Relaxed surfaces of TiO2 (I41/amd)

Miller indices refer to the conventional cell with roughly a = 3.8 Å, c = 9.6 Å. A slab's termination, or an adsorbate's site, needn't be the most stable one. Unless it was free, the lattice is the bulk crystal's, which may come from another functional.

A (101) slab with H2O added as an adsorbate (2 H, 37 O and 18 Ti atoms), relaxed in r2SCAN with the first 27 atoms held:
57
Lattice="-5.667 5.1505 0 -5.667 -5.1505 0 0 0 24.0652" pbc="T T F"
O -7.556 -2.926 6.128
O -3.778 -2.926 6.128
O -5.667 2.225 6.128
O -9.445 -0.825 6.801
O -5.667 -0.825 6.801
O -1.889 -0.825 6.801
Ti -7.556 -1.336 7.026
Ti -3.778 -1.336 7.026
Ti -5.667 3.815 7.026
O -5.667 -4.512 7.517
O -7.556 0.638 7.517
O -3.778 0.638 7.517
Ti -9.445 1.033 7.518
Ti -5.667 1.033 7.518
Ti -1.889 1.033 7.518
O -7.556 -2.305 8.513
O -3.778 -2.305 8.513
O -5.667 2.846 8.513
O -9.445 0.595 9.574
O -5.667 0.595 9.574
O -1.889 0.595 9.574
Ti -7.556 -2.814 10.485
Ti -3.778 -2.814 10.485
O -5.667 -2.409 10.524
Ti -5.667 2.337 10.485
O -7.556 2.742 10.524
O -3.778 2.742 10.524
O -5.667 4.251 11.041
O -7.553 -0.907 11.053
O -3.781 -0.907 11.053
Ti -9.443 -0.507 11.074
Ti -5.667 -0.498 11.118
Ti -1.891 -0.507 11.074
O -9.424 1.244 11.984
O -5.667 1.249 11.993
O -1.91 1.245 11.984
O -9.444 -0.989 13.048
O -1.89 -0.989 13.048
O -5.667 -0.993 13.124
O -5.667 -3.889 13.96
Ti -9.447 0.861 14.001
Ti -1.887 0.861 14.001
O -7.549 1.241 14.042
O -3.784 1.241 14.042
Ti -5.667 0.802 14.05
Ti -7.535 3.217 14.544
Ti -3.798 3.217 14.545
Ti -5.667 -1.961 14.69
O -7.581 -2.459 14.781
O -3.752 -2.459 14.78
O -5.667 2.7 14.782
O -9.495 -0.314 15.429
O -1.839 -0.314 15.429
O -5.666 -0.32 15.491
H -6.431 -3.685 16.707
H -4.906 -3.695 16.7
O -5.665 -3.096 16.675

A (101) slab with NH3 added as an adsorbate (3 H, 1 N, 36 O and 18 Ti atoms), relaxed in r2SCAN with the first 27 atoms held:
58
Lattice="-5.667 5.1505 0 -5.667 -5.1505 0 0 0 24.0652" pbc="T T F"
O -7.556 -2.926 6.128
O -3.778 -2.926 6.128
O -5.667 2.225 6.128
O -9.445 -0.825 6.801
O -5.667 -0.825 6.801
O -1.889 -0.825 6.801
Ti -7.556 -1.336 7.026
Ti -3.778 -1.336 7.026
Ti -5.667 3.815 7.026
O -5.667 -4.512 7.517
O -7.556 0.638 7.517
O -3.778 0.638 7.517
Ti -9.445 1.033 7.518
Ti -5.667 1.033 7.518
Ti -1.889 1.033 7.518
O -7.556 -2.305 8.513
O -3.778 -2.305 8.513
O -5.667 2.846 8.513
O -9.445 0.595 9.574
O -5.667 0.595 9.574
O -1.889 0.595 9.574
Ti -7.556 -2.814 10.485
Ti -3.778 -2.814 10.485
O -5.667 -2.409 10.524
Ti -5.667 2.337 10.485
O -7.556 2.742 10.524
O -3.778 2.742 10.524
O -5.667 4.252 11.031
O -7.554 -0.908 11.052
O -3.78 -0.907 11.05
Ti -9.444 -0.505 11.071
Ti -5.667 -0.499 11.118
Ti -1.889 -0.507 11.07
O -9.432 1.243 11.989
O -1.898 1.242 11.989
O -5.666 1.253 11.992
O -9.461 -0.996 13.039
O -1.877 -0.997 13.04
O -5.664 -0.994 13.11
O -5.663 -3.916 14.014
Ti -9.44 0.834 14.016
Ti -5.668 0.773 14.045
Ti -1.894 0.837 14.007
O -7.548 1.213 14.044
O -3.782 1.209 14.044
Ti -7.529 3.194 14.525
Ti -3.799 3.191 14.522
O -7.585 -2.472 14.745
Ti -5.663 -1.993 14.676
O -3.744 -2.472 14.761
O -5.665 2.676 14.78
O -9.464 -0.359 15.428
O -1.854 -0.352 15.429
O -5.667 -0.339 15.49
H -6.036 -3.88 16.716
N -5.715 -2.917 16.766
H -4.799 -2.916 17.2
H -6.351 -2.399 17.361

A (101) slab (36 O and 18 Ti atoms), relaxed in HSE06+D4 with the first 27 atoms held:
54
Lattice="-5.667 5.1505 0 -5.667 -5.1505 0 0 0 24.0652" pbc="T T F"
O -7.556 -2.926 6.128
O -3.778 -2.926 6.128
O -5.667 2.225 6.128
O -9.445 -0.825 6.801
O -5.667 -0.825 6.801
O -1.889 -0.825 6.801
Ti -7.556 -1.336 7.026
Ti -3.778 -1.336 7.026
Ti -5.667 3.815 7.026
O -5.667 -4.512 7.517
O -7.556 0.638 7.517
O -3.778 0.638 7.517
Ti -9.445 1.033 7.518
Ti -5.667 1.033 7.518
Ti -1.889 1.033 7.518
O -7.556 -2.305 8.513
O -3.778 -2.305 8.513
O -5.667 2.846 8.513
O -9.445 0.595 9.574
O -5.667 0.595 9.574
O -1.889 0.595 9.574
Ti -7.556 -2.814 10.485
Ti -3.778 -2.814 10.485
O -5.667 -2.409 10.524
Ti -5.667 2.337 10.485
O -7.556 2.742 10.524
O -3.778 2.742 10.524
O -7.556 -0.917 11.008
O -3.778 -0.917 11.008
Ti -9.445 -0.511 11.047
Ti -5.667 -0.511 11.047
Ti -1.889 -0.511 11.047
O -5.667 4.233 11.008
O -9.445 1.236 11.962
O -5.667 1.236 11.962
O -1.889 1.236 11.962
O -9.445 -0.996 12.998
O -5.667 -0.996 12.998
O -1.889 -0.996 12.998
O -5.667 -3.948 14.018
Ti -9.445 0.805 13.998
Ti -5.667 0.805 13.998
Ti -1.889 0.805 13.998
O -7.556 1.202 14.018
O -3.778 1.202 14.018
Ti -5.667 -1.978 14.462
Ti -7.556 3.173 14.462
Ti -3.778 3.173 14.462
O -7.556 -2.485 14.665
O -3.778 -2.485 14.665
O -5.667 2.665 14.665
O -9.445 -0.402 15.362
O -5.667 -0.402 15.362
O -1.889 -0.402 15.362

A (101) slab with H2O added as an adsorbate (2 H, 37 O and 18 Ti atoms), relaxed in HSE06+D4 with the first 27 atoms held:
57
Lattice="-5.667 5.1505 0 -5.667 -5.1505 0 0 0 24.0652" pbc="T T F"
O -7.556 -2.926 6.128
O -3.778 -2.926 6.128
O -5.667 2.225 6.128
O -9.445 -0.825 6.801
O -5.667 -0.825 6.801
O -1.889 -0.825 6.801
Ti -7.556 -1.336 7.026
Ti -3.778 -1.336 7.026
Ti -5.667 3.815 7.026
O -5.667 -4.512 7.517
O -7.556 0.638 7.517
O -3.778 0.638 7.517
Ti -9.445 1.033 7.518
Ti -5.667 1.033 7.518
Ti -1.889 1.033 7.518
O -7.556 -2.305 8.513
O -3.778 -2.305 8.513
O -5.667 2.846 8.513
O -9.445 0.595 9.574
O -5.667 0.595 9.574
O -1.889 0.595 9.574
Ti -7.556 -2.814 10.485
Ti -3.778 -2.814 10.485
O -5.667 -2.409 10.524
Ti -5.667 2.337 10.485
O -7.556 2.742 10.524
O -3.778 2.742 10.524
O -7.553 -0.921 11.018
O -3.781 -0.921 11.019
Ti -9.443 -0.52 11.039
Ti -1.891 -0.52 11.04
O -5.667 4.236 11.009
Ti -5.667 -0.512 11.081
O -9.425 1.235 11.954
O -5.667 1.239 11.961
O -1.909 1.235 11.954
O -9.442 -0.979 12.994
O -1.892 -0.979 12.994
O -5.668 -0.983 13.063
O -5.668 -3.887 13.924
Ti -5.668 0.811 13.995
Ti -9.448 0.862 13.95
Ti -1.887 0.862 13.951
O -7.551 1.249 14.004
O -3.784 1.249 14.003
Ti -7.539 3.215 14.468
Ti -3.797 3.216 14.468
Ti -5.668 -1.958 14.601
O -7.579 -2.456 14.686
O -3.756 -2.457 14.685
O -5.668 2.705 14.682
O -9.49 -0.327 15.351
O -5.667 -0.326 15.405
O -1.847 -0.327 15.351
O -5.666 -3.05 16.621
H -6.433 -3.632 16.677
H -4.91 -3.647 16.666

A (101) slab with NH3 added as an adsorbate (3 H, 1 N, 36 O and 18 Ti atoms), relaxed in HSE06+D4 with the first 27 atoms held:
58
Lattice="-5.667 5.1505 0 -5.667 -5.1505 0 0 0 24.0652" pbc="T T F"
O -7.556 -2.926 6.128
O -3.778 -2.926 6.128
O -5.667 2.225 6.128
O -9.445 -0.825 6.801
O -5.667 -0.825 6.801
O -1.889 -0.825 6.801
Ti -7.556 -1.336 7.026
Ti -3.778 -1.336 7.026
Ti -5.667 3.815 7.026
O -5.667 -4.512 7.517
O -7.556 0.638 7.517
O -3.778 0.638 7.517
Ti -9.445 1.033 7.518
Ti -5.667 1.033 7.518
Ti -1.889 1.033 7.518
O -7.556 -2.305 8.513
O -3.778 -2.305 8.513
O -5.667 2.846 8.513
O -9.445 0.595 9.574
O -5.667 0.595 9.574
O -1.889 0.595 9.574
Ti -7.556 -2.814 10.485
Ti -3.778 -2.814 10.485
O -5.667 -2.409 10.524
Ti -5.667 2.337 10.485
O -7.556 2.742 10.524
O -3.778 2.742 10.524
O -7.556 -0.912 11
O -3.777 -0.921 11.018
Ti -9.445 -0.52 11.036
Ti -5.667 -0.519 11.037
O -5.668 4.23 11.016
Ti -1.889 -0.512 11.082
O -9.456 1.233 11.958
O -5.654 1.235 11.959
O -1.889 1.244 11.96
O -9.437 -0.986 12.988
O -5.682 -0.983 12.987
O -1.887 -0.98 13.053
O -5.671 -3.931 14.009
Ti -9.452 0.84 13.957
Ti -5.661 0.837 13.964
Ti -1.89 0.784 13.993
O -7.554 1.242 13.973
O -3.774 1.224 14.007
Ti -5.689 -1.958 14.448
Ti -3.757 3.194 14.451
Ti -7.555 3.159 14.59
O -7.556 -2.466 14.679
O -3.806 -2.468 14.651
O -5.639 2.683 14.668
O -9.413 -0.362 15.352
O -5.684 -0.369 15.351
O -1.892 -0.342 15.406
H -7.9 1.309 16.662
N -7.604 2.28 16.688
H -6.692 2.319 17.124
H -2.588 -2.349 17.26
